Relaxed structures: Fm-3m Ni(100) on Pnma NdBO3(101)

8 cells of Ni(100) on 1 of NdBO3(101), with [011] along [010]; the film is strained by +2.7% and +0.7% in the plane and −1.9% along its normal. The learned potential PET-MAD placed the film on the substrate, for up to three pairs of terminations. DFT then relaxed up to 6 Å on each side of the interface, with the rest of the substrate held and the rest of the film rigid, and the same atoms of each slab alone.

The strained slab of Fm-3m Ni(100) alone (Ni56), relaxed in r2SCAN+rVV10:
56
Lattice="5.0397 0 0 0 9.882 0 0 0 24" pbc="T T F"
Ni 0.006 1.194 6.954
Ni 2.526 1.194 6.954
Ni 0.006 3.664 6.954
Ni 2.526 3.664 6.954
Ni 0.006 6.135 6.954
Ni 2.526 6.135 6.954
Ni 0.006 8.605 6.954
Ni 2.526 8.605 6.954
Ni 1.266 2.429 8.583
Ni 3.785 2.429 8.583
Ni 1.266 4.9 8.583
Ni 3.785 4.9 8.583
Ni 1.266 7.37 8.583
Ni 3.785 7.37 8.583
Ni 1.266 9.841 8.583
Ni 3.785 9.841 8.583
Ni 0.006 1.194 10.303
Ni 2.526 1.194 10.303
Ni 0.006 3.664 10.303
Ni 2.526 3.664 10.303
Ni 0.006 6.135 10.303
Ni 2.526 6.135 10.303
Ni 0.006 8.605 10.303
Ni 2.526 8.605 10.303
Ni 1.266 2.429 12
Ni 3.785 2.429 12
Ni 1.266 4.9 12
Ni 3.785 4.9 12
Ni 1.266 7.37 12
Ni 3.785 7.37 12
Ni 1.266 9.841 12
Ni 3.785 9.841 12
Ni 0.006 1.194 13.702
Ni 2.526 1.194 13.702
Ni 0.006 3.664 13.702
Ni 2.526 3.664 13.702
Ni 0.006 6.135 13.702
Ni 2.526 6.135 13.702
Ni 0.006 8.605 13.702
Ni 2.526 8.605 13.702
Ni 1.266 2.429 15.403
Ni 3.785 2.429 15.403
Ni 1.266 4.9 15.403
Ni 3.785 4.9 15.403
Ni 1.266 7.37 15.403
Ni 3.785 7.37 15.403
Ni 1.266 9.841 15.403
Ni 3.785 9.841 15.403
Ni 0.006 1.194 17.105
Ni 2.526 1.194 17.105
Ni 0.006 3.664 17.105
Ni 2.526 3.664 17.105
Ni 0.006 6.135 17.105
Ni 2.526 6.135 17.105
Ni 0.006 8.605 17.105
Ni 2.526 8.605 17.105
